Relaxed structures: amorphous Zr33Si31Ti19Hf17 oxide

A learned potential made each cell by melting and quenching, and DFT then relaxed it at 0 K.

A cell of the glass, with its volume free (Hf6O66Si10Ti6Zr11), relaxed in r2SCAN+rVV10:
99
Lattice="10.7677 0 0 0 10.7677 0 0 0 10.7677" pbc="T T T"
O 10.046 2.254 0.015
O 8.949 7.15 0.095
O 3.525 4.593 0.152
O 5.464 10.602 0.175
O 8.287 4.526 0.282
Zr 1.088 1.507 0.556
O 2.66 7.019 0.623
O 0.449 5.245 0.864
Zr 0.104 7.281 0.976
Zr 8.698 1.688 1.403
O 10.303 0.456 1.708
O 7.034 5.899 1.846
O 2.065 0.24 1.934
Si 5.524 10.491 1.852
O 6.985 3.135 2.012
Si 8.013 4.539 1.978
O 4.859 9.046 2.024
O 1.424 2.832 2.188
O 9.461 3.629 2.214
O 1.403 8.434 2.16
O 9.742 8.679 2.29
Zr 3.354 7.812 2.395
O 7.073 10.64 2.435
O 4.725 1 2.47
Ti 0.645 4.576 2.602
O 10.183 6.273 2.844
Hf 0.49 10.021 3.034
O 3.922 3.281 3.098
Hf 2.808 1.567 3.272
Ti 5.699 2.75 3.307
O 2.015 5.421 3.345
O 4.444 6.386 3.383
O 8.689 1.694 3.602
Si 9.618 7.628 3.557
O 8.08 4.858 3.691
Hf 6.516 6.336 3.887
O 8.11 7.664 4.108
O 3.071 9.029 4.066
Ti 7.753 0.182 4.239
O 5.733 4.35 4.219
O 1.267 0.66 4.381
Ti 8.987 3.381 4.358
O 10.761 3.959 4.528
Hf 3.698 4.799 4.501
O 6.346 1.578 4.577
O 0.009 8.229 4.579
O 5.602 8.174 4.689
O 9.456 10.345 4.671
O 3.771 1.123 5.085
O 2.358 3.235 5.104
Si 4.083 8.614 5.23
Si 1.001 3.821 5.822
O 6.986 10.32 5.817
O 8.298 3.334 5.931
O 6.86 6.264 5.931
O 3.418 7.388 6.095
Hf 10.306 9.313 6.242
Zr 2.036 1.186 6.264
Zr 5.374 0.876 6.393
O 4.304 4.86 6.409
Hf 6.748 8.225 6.445
O 4.53 9.618 6.426
O 1.34 5.253 6.496
O 9.622 5.828 6.608
O 0.644 2.585 6.797
O 1.306 10.186 6.857
O 5.694 2.734 7.042
O 8.626 8.539 6.994
Zr 7.934 4.899 7.226
Si 0.249 6.151 7.356
O 0.498 7.775 7.398
Si 4.948 4.049 7.65
O 3.52 1.037 7.682
Ti 3.851 7.753 7.858
O 5.607 7.854 8.031
O 10.118 10.001 8.315
O 6.115 4.825 8.538
O 5.823 0.313 8.576
O 3.7 3.548 8.563
O 8.946 3.872 8.568
O 7.954 6.64 8.611
Ti 1.073 9.549 8.79
O 0.237 5.718 8.913
O 3.322 6.371 8.906
O 3.076 9.164 8.864
Zr 9.106 8.286 9.12
Zr 3.806 0.252 9.44
O 7.593 9.414 9.723
O 1.625 0.23 9.761
Si 6.77 0.011 9.874
O 1.402 3.221 9.956
Si 3.021 3.375 9.995
Zr 10.217 4.174 9.976
O 0.303 8.461 10.069
Zr 7.078 6.049 10.334
Si 3.686 6.157 10.478
O 7.617 1.165 10.571
O 3.381 1.904 10.651
O 5.206 6.633 10.762

A cell of the glass, with its volume free (Hf5O68Si11Ti7Zr11), relaxed in r2SCAN+rVV10:
102
Lattice="10.7491 0 0 0 10.7491 0 0 0 10.7491" pbc="T T T"
Si 5.902 7.638 0.526
O 5.374 9.163 0.494
O 7.931 1.901 0.611
Si 7.912 3.531 0.625
O 9.432 4.049 0.668
Zr 10.23 5.888 0.728
O 1.459 6.066 0.721
Si 4.394 10.357 1.02
O 0.249 10.402 1.114
O 3.027 4.02 1.183
Ti 2.026 8.095 1.194
O 3 9.603 1.48
O 2.277 1.447 1.688
Hf 9.44 9.011 1.718
O 6.976 3.882 1.922
O 3.317 6.918 1.921
O 8.88 6.859 1.934
O 5.945 7.079 2.078
Si 1.04 0.616 2.227
O 8.481 10.709 2.241
O 5.203 0.295 2.256
O 0.45 8.06 2.331
Zr 7.086 1.319 2.488
O 10.612 1.695 2.579
Zr 2.355 5.066 2.764
O 0.339 5.38 2.856
Hf 6.619 5.423 3.188
O 4.561 5.007 3.305
Ti 4.408 7.351 3.521
O 1.381 10.539 3.619
O 8.865 8.634 3.741
Hf 9.953 6.771 3.769
O 5.185 2.136 3.895
O 8.101 2.403 3.87
O 4.251 9.043 3.87
O 8.41 5.493 4.096
O 6.825 10.575 4.124
Ti 9.781 1.724 4.164
O 2.705 6.649 4.317
Zr 4.813 0.166 4.423
O 2.402 3.792 4.392
O 5.841 6.922 4.63
O 10.155 3.55 4.69
Si 8.157 9.784 4.688
Ti 4.548 3.607 4.759
O 9.289 0.149 4.983
O 6.355 4.368 5.055
Si 1.464 0.192 5.203
O 0.742 1.65 5.272
Hf 8.414 4.064 5.649
O 10.391 6.834 5.647
O 3.035 0.322 5.662
Ti 0.961 3.61 5.712
Si 2.808 6.345 5.921
O 7.532 9.025 5.982
O 4.132 5.351 6.071
O 0.746 9.893 6.189
O 4.146 2.78 6.303
O 5.442 0.041 6.389
O 1.718 5.294 6.517
Hf 6.071 6.133 6.538
O 7.933 2.382 6.596
O 3.106 7.757 6.613
O 7.997 5.743 6.793
O 10.091 4.294 7.008
O 1.461 2.944 7.341
Ti 6.503 9.592 7.389
Zr 9.92 6.553 7.54
Ti 3.823 0.395 7.596
O 5.728 7.771 7.63
Zr 3.366 3.983 7.779
Si 0.872 9.497 7.766
O 5.702 4.613 7.869
Si 7.778 1.705 8.03
O 0.595 7.939 7.991
O 7.67 0.087 8.109
O 2.46 9.857 8.129
O 8.587 7.994 8.317
O 3.355 1.816 8.548
O 3.396 5.981 8.509
Zr 3.744 8.076 8.501
O 4.876 9.908 8.543
O 10.693 10.42 8.734
O 6.421 2.237 8.758
Zr 0.117 3.556 8.823
O 9.148 2.151 8.886
Si 5.989 3.74 9.184
O 10.316 5.446 9.334
O 2.035 4.079 9.503
O 4.489 3.761 9.837
Si 8.622 8.311 9.867
O 7.179 4.289 10.124
Zr 9.9 0.686 10.204
O 0.728 1.983 10.195
O 2.585 7.881 10.205
O 4.965 6.739 10.336
Zr 3.221 5.639 10.496
O 7.369 7.597 10.616
O 9.978 7.81 10.643
O 8.628 9.802 10.558
O 4.137 0.771 10.711
Zr 2.815 2.311 10.68

A cell of the glass, with its volume free (Hf6O66Si10Ti6Zr11), relaxed in r2SCAN+rVV10:
99
Lattice="10.529 0 0 0 10.529 0 0 0 10.529" pbc="T T T"
O 3.954 2.064 0.052
Ti 6.58 7.202 0.227
O 6.338 0.603 0.276
O 5.846 3.503 0.528
O 9.905 8.879 0.531
O 8.756 2.243 0.679
O 4.668 7.739 0.796
Zr 8.302 10.304 0.931
Ti 7.842 4.185 1.094
O 1.808 0.986 1.338
Hf 0.306 2.278 1.303
O 9.308 5.069 1.549
Zr 0.801 5.524 1.501
O 6.677 5.738 1.518
O 3.782 5.376 1.624
O 2.086 7.336 1.684
O 7.279 8.629 1.689
Zr 5.605 1.73 1.827
Si 3.669 6.971 1.843
Zr 1.085 9.452 1.778
O 9.877 0.413 2.189
O 1.394 3.741 2.306
O 7.201 0.539 2.578
O 7.051 3.177 2.561
Hf 5.251 4.704 2.856
O 0.023 8.175 3.024
O 4.478 2.828 3.108
O 9.83 2.955 3.112
O 4.865 10.428 3.164
O 4.375 7.365 3.255
O 2.218 9.885 3.303
Zr 6.618 9.152 3.513
O 0.425 5.417 3.65
Zr 8.585 1.527 3.734
Si 0.537 3.775 3.852
Si 3.518 10.303 4.096
O 3.632 4.949 4.309
O 8.101 7.707 4.285
O 6.214 5.559 4.398
O 1.569 2.659 4.461
Zr 10.333 7.185 4.607
O 7.731 10.329 4.778
Ti 3.436 3.227 4.974
O 3.36 1.052 5.136
Si 7.24 6.557 5.106
O 9.937 1.112 5.229
O 7.772 2.825 5.159
O 8.63 5.58 5.195
Zr 3.622 6.917 5.199
O 1.72 7.079 5.273
O 5.95 7.979 5.274
O 3.713 9.165 5.255
O 10.247 3.763 5.516
Si 8.654 4.065 5.796
O 5.138 3.139 5.877
O 10.275 8.732 6.118
Hf 8.882 10.343 6.412
Hf 0.956 2.149 6.473
O 2.561 3.412 6.494
O 5.648 0.684 6.848
Ti 6.417 2.433 6.765
O 4.096 5.907 6.865
O 7.069 6.689 6.86
Si 6.254 8.14 6.897
Zr 3.712 10.465 6.924
O 7.73 4.09 7.167
O 7.356 9.237 7.345
O 0.146 0.229 7.453
O 8.067 1.367 7.475
O 4.819 8.498 7.516
Si 0.651 9.175 7.454
O 2.236 9.046 7.622
O 2.387 1.267 7.784
O 9.556 5.836 7.946
O 10.44 3.114 7.962
O 1.768 5.198 8.033
Si 3.378 5.432 8.217
Ti 7.825 5.538 8.512
O 10.351 8.426 8.588
O 5.978 2.371 8.71
Hf 6.415 0.107 8.822
O 4.064 4.147 8.934
Ti 0.279 4.844 8.862
O 4.25 10.516 8.991
Hf 9.139 2.079 9.172
O 3.354 6.648 9.273
O 6.248 6.01 9.399
O 8.416 0.124 9.494
Zr 3.948 8.466 9.522
O 8.363 4.134 9.659
O 6.122 8.743 9.673
Si 4.936 3.104 9.764
Zr 2.433 0.858 9.872
O 0.359 1.403 9.911
O 8.34 7.13 9.877
Si 9.862 7.72 9.924
O 0.318 6.462 10.211
O 0.674 3.976 10.519
O 2.344 9.434 10.495

A cell of the glass, with its volume free (Hf6O66Si10Ti6Zr11), relaxed in r2SCAN+rVV10:
99
Lattice="10.975 0 0 0 10.975 0 0 0 10.975" pbc="T T T"
Hf 9.123 10.614 0.01
Si 9.574 4.77 0.147
O 9.953 6.349 0.125
O 3.229 2.33 0.336
O 5.831 5.504 0.405
O 3.298 7.639 0.37
O 2.291 5.165 0.616
O 8.125 4.231 0.713
O 5.978 2.036 0.799
O 2.501 10.26 0.755
Hf 4.353 0.637 0.928
Si 10.396 2.083 0.935
Ti 1.9 3.408 0.96
O 10.582 3.723 1.031
O 8.242 9.201 1.146
O 10.718 9.942 1.343
O 5.693 10.197 1.329
Si 2.431 6.633 1.35
O 0.803 1.537 1.545
O 9.046 1.458 1.572
O 6.073 7.709 1.568
O 1.004 7.278 1.72
Zr 10.049 7.816 1.848
Si 6.769 9.146 1.879
Ti 1.275 10.651 2.05
Zr 6.822 5.889 2.274
Hf 7.384 2.328 2.44
O 8.636 6.479 2.382
O 3.401 6.468 2.615
O 3.497 0.818 2.757
O 1.907 3.528 2.81
O 6.286 3.989 2.78
O 6.866 0.633 3.167
O 7.23 9.132 3.441
O 1.465 9.821 3.592
O 10.18 8.136 3.785
O 5.906 6.151 4.097
O 8.149 2.827 4.23
Si 7.454 10.538 4.226
Si 3.757 1.343 4.264
O 10.928 2.278 4.298
Si 1.327 3.131 4.27
O 5.022 2.286 4.439
Hf 3.915 6.777 4.451
O 4.504 8.696 4.671
O 8.915 0.012 4.752
Zr 5.666 4.159 4.808
O 2.389 2.021 4.93
O 3.829 4.824 5.008
Zr 0.607 8.536 5.03
O 1.912 7.037 5.083
O 1.145 4.368 5.263
O 3.77 0.165 5.398
Zr 9.361 1.865 5.424
O 6.515 10.49 5.529
Ti 4.98 9.712 5.985
O 0.635 10.44 6.09
Ti 2.105 5.379 6.44
O 6.758 4.352 6.494
O 3.733 6.69 6.703
Zr 2.137 0.536 6.779
O 7.461 1.83 6.788
O 9.34 3.43 7.046
O 10.803 8.116 7.027
O 5.788 8.248 7.079
Si 7.693 3.377 7.348
O 3.029 4.257 7.474
O 3.578 9.968 7.508
O 1.228 2.174 7.586
O 8.315 9.566 7.609
O 9.711 0.867 7.658
O 0.778 5.579 7.679
Si 4.725 7.21 7.81
Hf 10.517 9.885 7.873
O 5.896 10.867 7.931
Ti 7.709 0.326 7.955
O 3.703 1.41 8.116
Ti 7.351 8.047 8.326
O 8.64 6.862 8.391
Si 4.433 0.013 8.49
Zr 10.592 2.672 8.654
O 5.807 6.398 8.726
O 1.358 10.485 8.658
O 7.458 3.352 8.942
Zr 10.595 6.613 8.855
Hf 2.932 3.066 8.971
O 3.935 7.958 9.036
O 9.91 4.472 9.544
O 4.638 3.775 9.589
O 1.035 7.803 9.645
O 7.791 0.448 9.722
O 9.893 9.408 9.725
O 6.74 8.492 9.939
Zr 2.401 9.125 9.916
O 1.215 3.212 10.002
O 4.203 10.67 10.03
O 10.205 1.5 10.381
Zr 6.279 3.674 10.523
Zr 5.252 7.272 10.617

A cell of the glass, with its volume free (Hf5O68Si11Ti7Zr11), relaxed in r2SCAN+rVV10:
102
Lattice="10.9462 0 0 0 10.9462 0 0 0 10.9462" pbc="T T T"
O 0.129 4.541 0.043
O 5.148 0.321 0.083
O 4.651 6.433 0.056
O 9.842 8.846 0.609
Si 5.979 9.908 0.639
O 6.673 2.474 0.66
Ti 6.616 6.347 0.727
O 4.051 2.683 0.831
Ti 9.993 5.633 0.832
O 9.718 2.294 0.909
O 7.849 5.089 0.925
O 1.529 9.798 0.871
Si 5.317 1.709 0.996
O 7.488 10.431 1.079
O 7.494 7.718 1.499
O 1.564 2.44 1.551
O 2.812 4.846 1.598
Ti 3.763 6.348 1.685
Si 2.909 3.236 1.857
Ti 8.612 9.209 1.887
Zr 7.922 3.249 2.007
O 10.935 6.718 2.033
O 5.356 9.361 2.022
O 2.744 7.617 2.317
O 9.653 4.497 2.448
O 5.505 6.218 2.396
Zr 0.957 8.623 2.383
O 5.356 1.174 2.531
Hf 10.884 2.61 2.706
O 10.077 9.439 3.028
O 3.377 3.144 3.445
O 8.999 2.26 3.532
O 6.663 3.47 3.522
O 0.773 4.111 3.722
Zr 6.625 7.391 3.731
O 7.681 9.314 3.677
Hf 5.976 10.476 3.698
O 8.674 7.006 3.776
Zr 10.391 5.761 4.015
O 1.755 9.875 4.049
O 0.695 1.383 4.102
O 0.539 7.667 4.373
Zr 4.966 2.261 4.479
O 4.346 0.259 4.682
O 6.828 1.054 4.714
O 5.241 8.769 4.672
Si 0.847 0.027 4.951
Hf 9.385 8.716 4.971
Hf 7.877 2.757 5.217
O 6.21 6.206 5.177
Zr 2.066 3.734 5.314
O 3.064 7.489 5.346
O 9.139 4.598 5.414
Hf 3.401 9.635 5.411
O 10.435 10.309 5.503
O 1.139 5.605 5.611
Si 1.471 7.178 5.661
O 3.491 2.369 6.007
O 5.97 3.183 5.981
O 9.873 6.95 6.004
O 3.678 4.853 6.129
O 1.872 0.156 6.237
O 7.91 9.027 6.265
Zr 4.704 6.501 6.402
O 0.905 2.863 6.638
Si 9.345 5.601 6.735
O 1.26 7.976 7.046
O 8.345 2.427 7.105
O 3.786 9.55 7.296
O 7.969 6.048 7.453
Zr 4.621 3.24 7.598
O 10.374 5.02 7.812
O 5.863 7.8 7.818
Zr 1.879 1.584 7.859
Ti 7.261 9.065 7.911
O 5.598 5.102 8.019
O 6.284 10.533 8.146
O 3.59 6.795 8.203
O 3.857 1.342 8.278
O 2.615 3.554 8.509
O 6.127 2.382 8.637
Si 7.726 2.555 8.599
Si 7.093 5.384 8.625
Ti 2.034 7.761 8.727
Zr 4.418 10.507 8.908
Zr 0.82 4.406 9.041
O 8.729 8.879 9.05
O 7.906 4.106 9.169
O 1.997 10.941 9.334
O 0.236 2.381 9.365
Ti 4.849 7.447 9.407
O 1.472 6.312 9.486
O 8.615 1.618 9.577
O 0.435 8.841 9.591
O 6.798 6.472 9.813
O 3.422 8.668 9.754
Si 9.839 8.278 10.022
O 9.693 6.698 10.26
O 5.854 8.967 10.278
Si 10.032 1.697 10.351
Si 0.974 10.258 10.38
O 10.591 0.198 10.562

A cell of the glass, with its volume free (Hf6O66Si10Ti6Zr11), relaxed in r2SCAN+rVV10:
99
Lattice="10.7988 0 0 0 10.7988 0 0 0 10.7988" pbc="T T T"
Si 0.774 7.751 0.07
O 8.114 8.956 0.171
O 2.831 0.781 0.275
Si 4.922 3.8 0.325
O 1.886 6.545 0.254
O 5.301 2.194 0.414
Si 10.081 4.046 0.517
Ti 5.887 8.355 0.49
O 9.132 5.333 0.737
O 7.746 1.161 0.759
O 4.239 7.542 0.766
Zr 1.878 2.583 0.867
O 5.701 10.282 0.984
O 10.782 8.065 1.442
O 4.92 4.938 1.486
Zr 7.256 5.551 1.462
O 10.026 0.204 1.619
Ti 9.364 9.363 1.582
Si 6.839 0.324 1.827
O 10.731 3.22 1.775
Hf 3.182 6.076 2.008
O 6.525 7.53 2.023
O 2.347 4.211 2.185
O 7.342 3.771 2.28
O 7.74 9.963 2.508
O 1.789 1.716 2.724
O 6.274 1.265 2.966
O 1.94 9.404 3.198
O 8.092 6.1 3.406
O 9.422 8.574 3.373
O 1.72 6.578 3.475
O 4.275 6.618 3.589
Zr 7.469 8.176 3.74
Zr 1.128 3.422 3.765
Zr 6.66 3.002 3.946
Zr 0.575 8.228 3.954
Hf 2.178 0.292 4.185
O 4.154 0.544 4.225
O 4.879 3.641 4.252
O 10.165 4.272 4.29
O 6.162 9.57 4.559
O 2.491 4.413 4.95
Ti 9.045 5.479 4.89
Si 5.515 0.235 4.996
O 0.315 10.158 5.081
Zr 3.152 6.508 5.157
O 1.464 1.977 5.282
O 6.633 1.443 5.375
O 10.15 6.893 5.375
O 7.555 4.154 5.542
Si 3.953 3.877 5.566
O 7.352 7.468 5.606
O 1.704 7.987 5.836
O 2.693 10.505 6.142
O 4.091 8.196 6.176
O 4.308 5.265 6.312
O 9.101 0.497 6.389
O 3.915 2.518 6.424
Si 10.483 10.49 6.549
Hf 6.079 8.615 6.616
O 5.453 10.62 6.622
Si 2.737 8.995 6.664
O 9.259 5.127 6.987
Ti 2.362 1.725 7.072
Si 7.876 4.265 7.161
Zr 7.331 0.801 7.284
Hf 10.271 6.91 7.445
O 10.159 9.05 7.35
O 0.701 0.463 7.618
O 1.1 5.917 7.733
O 7.412 9.617 7.829
O 7.827 2.825 7.903
O 1.893 3.17 7.999
O 6.903 5.141 8.09
O 5.755 7.431 8.129
O 2.495 8.911 8.266
O 8.406 7.236 8.484
O 3.191 0.782 8.576
Si 6.924 6.589 8.79
O 6.042 1.22 8.938
Zr 2.047 4.858 9.077
O 3.527 6.289 9.07
Hf 8.921 9.206 9.132
O 8.602 0.629 9.236
Zr 1.544 10.692 9.518
O 10.618 7.587 9.563
Ti 3.379 7.872 9.802
O 4.779 9.195 9.792
Hf 7.22 2.428 10.027
Zr 4.582 0.459 10.118
O 10.442 10.088 10.154
O 0.6 1.598 10.325
O 6.368 4.219 10.431
O 6.673 6.769 10.412
O 9.164 2.964 10.472
O 3.406 3.738 10.487
O 0.661 4.261 10.452
O 1.917 8.943 10.627
Ti 9.696 1.006 10.748
